Relaxed structures: In0.25Ga0.75N/In0.0625Al0.25Ga0.6875N on GaN(10−10)

Each layer is strained to the substrate's lattice, and an alloy is one quasirandom cell.

A superlattice of the two layers (Al8Ga46In10N64), relaxed in r2SCAN:
128
Lattice="10.362 0 0 0 6.364 0 0 0 22.5871" pbc="T T T"
N 5.828 1.495 0.845
N 5.828 4.864 0.801
Ga 3.893 1.597 0.928
N 0.621 1.703 0.881
N 0.618 4.652 0.869
Ga 3.894 4.762 0.915
Ga 9.061 1.607 0.992
Ga 9.06 4.747 0.96
Ga 6.514 6.342 1.837
N 3.329 6.358 1.788
Ga 1.297 3.181 1.917
N 3.27 3.182 1.944
In 6.448 3.197 1.91
In 1.236 6.356 1.915
N 8.49 6.354 1.949
N 8.559 3.183 2
N 5.998 6.26 3.7
N 0.72 3.185 3.817
Ga 9.147 3.187 3.85
In 3.892 6.345 3.807
Ga 3.796 3.195 3.87
N 5.71 3.288 3.859
Ga 9.066 6.343 3.854
N 0.645 6.353 3.938
Ga 1.266 1.59 4.834
In 6.499 1.607 4.812
N 8.607 1.598 4.83
N 8.452 4.747 4.813
Ga 1.267 4.766 4.84
Ga 6.503 4.754 4.786
N 3.205 1.659 4.888
N 3.18 4.7 4.898
N 5.835 4.694 6.615
N 0.661 1.499 6.67
Ga 3.849 1.602 6.727
Ga 9.11 1.569 6.716
Ga 3.891 4.762 6.693
Ga 9.067 4.78 6.675
N 0.619 4.866 6.652
N 5.767 1.675 6.764
N 3.321 3.199 7.617
In 1.236 3.196 7.748
Ga 6.511 3.187 7.658
N 8.489 3.189 7.668
N 3.268 6.349 7.716
N 8.561 6.344 7.692
Ga 1.304 6.354 7.678
In 6.45 6.351 7.762
N 5.992 3.137 9.524
Ga 9.141 6.35 9.548
N 0.714 0.003 9.578
Ga 3.788 0.005 9.643
In 3.888 3.196 9.625
Ga 9.051 3.188 9.579
N 5.701 0.08 9.714
N 0.632 3.171 9.784
N 8.39 1.56 10.383
Ga 1.297 1.558 10.628
Ga 6.459 1.598 10.573
N 8.638 4.793 10.635
N 3.208 1.513 10.673
Ga 1.231 4.802 10.658
In 6.52 4.795 10.698
N 3.172 4.868 10.694
In 9.044 1.59 12.395
N 0.794 1.54 12.503
Ga 3.864 1.57 12.494
N 5.851 1.607 12.469
N 0.632 4.825 12.535
Ga 3.817 4.801 12.526
Al 9.097 4.785 12.489
N 5.737 4.777 12.651
Ga 1.298 3.186 13.41
N 3.244 3.176 13.421
N 8.384 3.31 13.4
N 8.373 6.246 13.412
Al 1.301 6.36 13.437
N 3.191 0.013 13.464
Ga 6.437 0.007 13.474
Ga 6.438 3.19 13.477
N 0.637 0 15.216
N 0.619 3.186 15.244
Ga 9.017 3.189 15.235
Ga 9.027 6.362 15.236
Ga 3.883 0.016 15.275
N 5.845 0.028 15.335
Ga 3.886 3.171 15.263
N 5.849 3.162 15.336
Ga 1.313 4.776 16.148
N 8.299 4.777 16.062
Ga 1.25 1.591 16.176
N 3.206 1.596 16.184
Al 6.468 1.595 16.204
N 8.386 1.592 16.219
N 3.263 4.772 16.167
Al 6.422 4.776 16.169
N 0.599 1.625 18.026
Ga 3.875 1.595 18.008
N 5.819 1.596 17.972
Al 9.042 1.595 18.028
N 0.817 4.742 18.018
Ga 3.872 4.767 18.021
N 5.852 4.77 17.984
In 9.058 4.771 18.025
Ga 1.303 0.021 18.938
N 3.259 0.009 18.944
Ga 6.446 0.023 18.93
Al 1.306 3.163 18.911
N 3.208 3.169 18.932
Ga 6.443 3.161 18.944
N 8.39 0.14 18.998
N 8.375 3.042 18.995
N 0.644 3.177 20.676
N 0.632 0.001 20.776
Ga 3.896 0.001 20.784
N 5.861 0.003 20.78
Ga 9.033 0.025 20.824
Ga 3.89 3.177 20.757
N 5.855 3.176 20.811
Ga 9.043 3.152 20.808
Ga 1.281 4.742 21.648
Al 6.462 4.784 21.643
Ga 1.284 1.617 21.66
N 3.236 1.602 21.683
Al 6.457 1.576 21.672
N 3.232 4.759 21.672
N 8.365 4.764 21.705
N 8.355 1.596 21.766
